Relaxed point defects in ThCoGe3 (I4mm)

Each is one defect in a periodic cell, named by the atoms that it adds and removes. Nearby atoms may have rearranged, and its site needn't be the most stable one. Unless it was free, the lattice is the bulk crystal's, which may come from another functional.

One interstitial H atom (Co2Ge6HTh2), relaxed in r2SCAN with the lattice free:
11
Lattice="4.3933 4.3444 -0.2058 -8.827 -9.1096 10.2219 15.4254 11.5041 -15.2479" pbc="T T T"
Co 15.424 11.51 -12.004
Ge 11.017 8.826 -7.83
Co 8.82 4.722 -6.846
Ge 6.628 4.492 -2.881
Ge 4.402 2.124 -2.621
H 2.182 -0.742 -0.65
Th 4.377 4.202 -0.134
Ge 2.195 2.017 0.493
Ge -0.059 -2.26 2.48
Th -2.209 -2.485 5.051
Ge -4.43 -4.771 5.823
